Relaxed crystal structures

KCa2Ta3O10 (P21/c), relaxed in r2SCAN:
{"group": "P2_1/c", "cell": {"a": 14.987, "b": 5.398, "c": 5.457, "beta": 86.71}, "sites": [["K", "2b", 0.5, 0, 0], ["Ca", "4e", 0.1472, 0.002, 0.0075], ["Ta", "2c", 0, 0, 0.5], ["Ta", "4e", 0.287, 0.9946, 0.4559], ["O", "4e", 0.0223, 0.6882, 0.3064], ["O", "4e", 0.1268, 0.0746, 0.4564], ["O", "4e", 0.2421, 0.7251, 0.2315], ["O", "4e", 0.2751, 0.2851, 0.6679], ["O", "4e", 0.4035, 0.9388, 0.4413]]}

KCa2Ta3O10 (P21/m), no spin, relaxed in r2SCAN:
{"group": "P2_1/m", "cell": {"a": 7.717, "b": 7.694, "c": 15.105, "beta": 96.99}, "sites": [["K", "2e", 0.3668, 0.25, 0.4679], ["K", "2e", 0.8724, 0.25, 0.4866], ["Ca", "2e", 0.2867, 0.25, 0.1453], ["Ca", "2e", 0.7633, 0.25, 0.1445], ["Ca", "2e", 0.7032, 0.25, 0.8458], ["Ca", "2e", 0.184, 0.25, 0.8504], ["Ta", "2a", 0, 0, 0], ["Ta", "2b", 0.5, 0, 0], ["Ta", "4f", 0.0708, 0.0051, 0.284], ["Ta", "4f", 0.5772, -0.0017, 0.2857], ["O", "4f", 0.2457, 0.0606, 0.9817], ["O", "2e", 0.9615, 0.25, 0.0314], ["O", "2e", 0.5657, 0.25, 0.984], ["O", "4f", 0.0683, 0.9521, 0.1258], ["O", "4f", 0.5054, 0.0389, 0.127], ["O", "4f", 0.3195, 0.9933, 0.2668], ["O", "4f", 0.8133, 0.007, 0.2425], ["O", "2e", 0.0654, 0.25, 0.238], ["O", "2e", 0.9444, 0.25, 0.7248], ["O", "2e", 0.5672, 0.25, 0.2679], ["O", "2e", 0.4259, 0.25, 0.7551], ["O", "4f", 0.0847, 0.0395, 0.4005], ["O", "4f", 0.6215, 0.9924, 0.4036]]}

NaCa2Ta3O10 (P21), relaxed in r2SCAN:
{"group": "P2_1", "cell": {"a": 14.905, "b": 5.437, "c": 5.451, "beta": 100.53}, "sites": [["Na", "2a", 0.4898, 0.25, 0.2441], ["Ca", "2a", 0.1516, 0.0091, 0.8455], ["Ca", "2a", 0.1511, 0.4945, 0.3443], ["Ta", "2a", 0, 0.0013, 0.2497], ["Ta", "2a", 0.2919, 0.9968, 0.3959], ["Ta", "2a", 0.2918, 0.5062, 0.8948], ["O", "2a", 0.0205, 0.6886, 0.0726], ["O", "2a", 0.0208, 0.8142, 0.5718], ["O", "2a", 0.1297, 0.07, 0.2922], ["O", "2a", 0.1298, 0.434, 0.7976], ["O", "2a", 0.2484, 0.7355, 0.1362], ["O", "2a", 0.2486, 0.7671, 0.6361], ["O", "2a", 0.2739, 0.2712, 0.6133], ["O", "2a", 0.2773, 0.231, 0.1146], ["O", "2a", 0.4122, 0.9613, 0.4571], ["O", "2a", 0.4121, 0.5425, 0.9593]]}

TlCa4Ti2Ta3O16 (P21/c), relaxed in r2SCAN:
{"group": "P2_1/c", "cell": {"a": 22.93, "b": 5.383, "c": 5.435, "beta": 91.1}, "sites": [["Tl", "2b", 0.5, 0, 0], ["Ca", "4e", 0.0965, 0.9976, 0.0433], ["Ca", "4e", 0.2639, 0.007, 0.9895], ["Ta", "2c", 0, 0, 0.5], ["Ti", "4e", 0.1779, -0.0041, 0.5137], ["Ta", "4e", 0.358, 0.0034, 0.5259], ["O", "4e", 0.0153, 0.6899, 0.3096], ["O", "4e", 0.0828, 0.0792, 0.4816], ["O", "4e", 0.1565, 0.7169, 0.2876], ["O", "4e", 0.183, 0.2913, 0.7159], ["O", "4e", 0.2542, 0.9273, 0.5347], ["O", "4e", 0.3491, 0.709, 0.3205], ["O", "4e", 0.3286, 0.2775, 0.7525], ["O", "4e", 0.4344, 0.0543, 0.5241]]}

CsCa4Ta4VO16 (P21/c), relaxed in r2SCAN:
{"group": "P2_1/c", "cell": {"a": 23.24, "b": 5.434, "c": 5.472, "beta": 90.01}, "sites": [["Cs", "2b", 0.5, 0, 0], ["Ca", "4e", 0.0735, 0.997, 0.0419], ["Ca", "4e", 0.2636, -0.0043, 0.9818], ["V", "2c", 0, 0, 0.5], ["Ta", "4e", 0.1686, 0.0015, 0.5081], ["Ta", "4e", 0.3525, 0.0033, 0.5059], ["O", "4e", 0.0123, 0.716, 0.2842], ["O", "4e", 0.0869, 0.0771, 0.4815], ["O", "4e", 0.1542, 0.692, 0.3124], ["O", "4e", 0.1828, 0.3102, 0.6971], ["O", "4e", 0.2501, 0.9277, 0.5279], ["O", "4e", 0.3429, 0.7224, 0.2873], ["O", "4e", 0.3253, 0.2703, 0.7402], ["O", "4e", 0.4282, 0.0402, 0.5013]]}

CsCa3BiTi3Ta2O16 (P-1), relaxed in r2SCAN:
{"group": "P-1", "cell": {"a": 23.134, "b": 5.42, "c": 5.462, "alpha": 89.96, "beta": 89.46, "gamma": 89.96}, "sites": [["Cs", "1d", 0.5, 0, 0], ["Cs", "1h", 0.5, 0.5, 0.5], ["Bi", "2i", 0.0893, 1.0022, 0.0538], ["Ca", "2i", 0.085, 0.5128, 0.542], ["Ca", "2i", 0.2614, -0.005, 1.0221], ["Ca", "2i", 0.2613, 0.5104, 0.5093], ["Ti", "1b", 0, 0, 0.5], ["Ti", "1c", 0, 0.5, 0], ["Ti", "2i", 0.1728, 1.0123, 0.5121], ["Ti", "2i", 0.1721, 0.5039, 0.0069], ["Ta", "2i", 0.3514, 0.0056, 0.5026], ["Ta", "2i", 0.3514, 0.4982, -0.0001], ["O", "2i", 0.014, 0.714, 0.2863], ["O", "2i", 0.0131, 0.7827, 0.7817], ["O", "2i", 0.0828, 0.08, 0.4733], ["O", "2i", 0.0825, 0.4232, 0.9738], ["O", "2i", 0.151, 0.7109, 0.2747], ["O", "2i", 0.1558, 0.7949, 0.7792], ["O", "2i", 0.1791, 0.3073, 0.6833], ["O", "2i", 0.1753, 0.1912, 0.1776], ["O", "2i", 0.2489, 0.942, 0.4824], ["O", "2i", 0.2487, 0.5599, 0.0172], ["O", "2i", 0.3418, 0.7753, 0.2263], ["O", "2i", 0.3368, 0.7304, 0.728], ["O", "2i", 0.3237, 0.2366, 0.7651], ["O", "2i", 0.3263, 0.2686, 0.2659], ["O", "2i", 0.4277, 0.0336, 0.5113], ["O", "2i", 0.4277, 0.4671, 0.9929]]}

KCa2Ta3O10 (P21), relaxed in r2SCAN:
{"group": "P2_1", "cell": {"a": 7.808, "b": 5.566, "c": 19.105, "beta": 95.82}, "sites": [["K", "2a", 0.2684, 0.5, 0.0727], ["K", "2a", 0.7692, 0.5007, 0.0762], ["Ca", "2a", 0.307, -0.0096, 0.221], ["Ca", "2a", 0.8111, -0.0069, 0.2332], ["Ca", "2a", 0.365, 0.5461, 0.4535], ["Ca", "2a", 0.8663, 0.494, 0.4433], ["Ta", "2a", 0.0192, 0.0054, 0.0755], ["Ta", "2a", 0.5186, 0.0038, 0.0754], ["Ta", "2a", 0.0553, 0.4954, 0.2291], ["Ta", "2a", 0.5594, 0.4958, 0.2283], ["Ta", "2a", 0.0974, 0.0071, 0.3758], ["Ta", "2a", 0.5937, 0.0045, 0.3751], ["O", "2a", 0.2695, 0.9621, 0.0795], ["O", "2a", 0.7694, 0.0164, 0.0788], ["O", "2a", 0.3059, 0.5525, 0.2259], ["O", "2a", 0.8038, 0.425, 0.2167], ["O", "2a", 0.3404, 0.9296, 0.3602], ["O", "2a", 0.8409, 0.066, 0.361], ["O", "2a", 0.0078, 0.2344, 0.9969], ["O", "2a", 0.4909, 0.237, 0.9976], ["O", "2a", 0.0601, 0.2591, 0.1432], ["O", "2a", 0.5099, 0.2551, 0.1444], ["O", "2a", 0.0203, 0.7699, 0.158], ["O", "2a", 0.5566, 0.7657, 0.156], ["O", "2a", 0.095, 0.193, 0.2788], ["O", "2a", 0.5429, 0.2026, 0.2814], ["O", "2a", 0.028, 0.7168, 0.301], ["O", "2a", 0.6206, 0.7272, 0.2977], ["O", "2a", 0.1326, 0.2808, 0.4287], ["O", "2a", 0.5882, 0.2635, 0.4371], ["O", "2a", 0.0949, 0.7865, 0.4507], ["O", "2a", 0.6322, 0.7738, 0.4454]]}

KCa2Ta3O10 (P-1), relaxed in r2SCAN:
{"group": "P-1", "cell": {"a": 7.704, "b": 7.683, "c": 15.16, "alpha": 90.05, "beta": 97.08, "gamma": 89.77}, "sites": [["K", "2i", 0.374, 0.2456, 0.4697], ["K", "2i", 0.8706, 0.2524, 0.4821], ["Ca", "2i", 0.7988, 0.7601, 0.1481], ["Ca", "2i", 0.3014, 0.2598, 0.1464], ["Ca", "2i", 0.295, 0.7641, 0.1474], ["Ca", "2i", 0.7955, 0.2656, 0.1459], ["Ta", "1a", 0, 0, 0], ["Ta", "1e", 0.5, 0.5, 0], ["Ta", "1d", 0.5, 0, 0], ["Ta", "1c", 0, 0.5, 0], ["Ta", "2i", 0.0673, 0.0033, 0.2846], ["Ta", "2i", 0.5671, 0.5018, 0.2852], ["Ta", "2i", 0.5715, -0.0002, 0.2853], ["Ta", "2i", 0.07, 0.4972, 0.2848], ["O", "2i", 0.2543, 0.5624, 0.0201], ["O", "2i", 0.7544, 0.0613, 0.0203], ["O", "2i", 0.0656, 0.2495, 0.0232], ["O", "2i", 0.568, 0.7494, 0.0194], ["O", "2i", 0.0529, 0.9498, 0.1261], ["O", "2i", 0.5546, 0.4575, 0.1264], ["O", "2i", 0.4861, 0.0219, 0.1264], ["O", "2i", 0.9855, 0.529, 0.1262], ["O", "2i", 0.3061, 0.519, 0.2432], ["O", "2i", 0.8063, 0.0201, 0.2426], ["O", "2i", 0.0765, 0.2482, 0.2396], ["O", "2i", 0.5779, 0.7487, 0.2451], ["O", "2i", 0.3134, 0.9722, 0.2693], ["O", "2i", 0.8128, 0.4688, 0.2688], ["O", "2i", 0.5334, 0.2487, 0.2674], ["O", "2i", 0.0355, 0.7485, 0.2736], ["O", "2i", 0.0809, 0.0367, 0.4008], ["O", "2i", 0.5789, 0.5112, 0.4023], ["O", "2i", 0.6215, 0.9973, 0.4027], ["O", "2i", 0.1174, 0.4678, 0.4013]]}

KCa2Ta3O10 (P-1), no spin, relaxed in r2SCAN:
{"group": "P-1", "cell": {"a": 7.721, "b": 7.684, "c": 15.074, "alpha": 89.55, "beta": 97.36, "gamma": 90}, "sites": [["K", "2i", 0.3713, 0.2442, 0.484], ["K", "2i", 0.8707, 0.2561, 0.4819], ["Ca", "2i", 0.2862, 0.7441, 0.1455], ["Ca", "2i", 0.2855, 0.225, 0.1428], ["Ca", "2i", 0.789, 0.759, 0.1556], ["Ca", "2i", 0.7877, 0.2782, 0.1501], ["Ta", "1a", 0, 0, 0], ["Ta", "1e", 0.5, 0.5, 0], ["Ta", "1d", 0.5, 0, 0], ["Ta", "1c", 0, 0.5, 0], ["Ta", "2i", 0.0748, 0.4972, 0.2861], ["Ta", "2i", 0.5681, 0.4977, 0.2858], ["Ta", "2i", 0.0695, 0.0062, 0.2857], ["Ta", "2i", 0.5733, 0.0069, 0.2854], ["O", "2i", 0.0524, 0.7506, 0.9773], ["O", "2i", 0.4362, 0.7506, 0.9773], ["O", "2i", 0.2576, 0.4562, 0.0304], ["O", "2i", 0.2463, 0.0692, 0.9852], ["O", "2i", 0.9899, 0.5448, 0.126], ["O", "2i", 0.5732, 0.5453, 0.126], ["O", "2i", 0.07, 0.9649, 0.1272], ["O", "2i", 0.4936, 0.9649, 0.1272], ["O", "2i", 0.0543, 0.7515, 0.2743], ["O", "2i", 0.5831, 0.7522, 0.2745], ["O", "2i", 0.0698, 0.2526, 0.2393], ["O", "2i", 0.5498, 0.2528, 0.2389], ["O", "2i", 0.3109, 0.5092, 0.2443], ["O", "2i", 0.8178, 0.4805, 0.2709], ["O", "2i", 0.3174, -0.0022, 0.2691], ["O", "2i", 0.8109, 0.0167, 0.2434], ["O", "2i", 0.1223, 0.4654, 0.4033], ["O", "2i", 0.5788, 0.466, 0.4028], ["O", "2i", 0.0832, 0.0368, 0.4027], ["O", "2i", 0.618, 0.039, 0.4026]]}
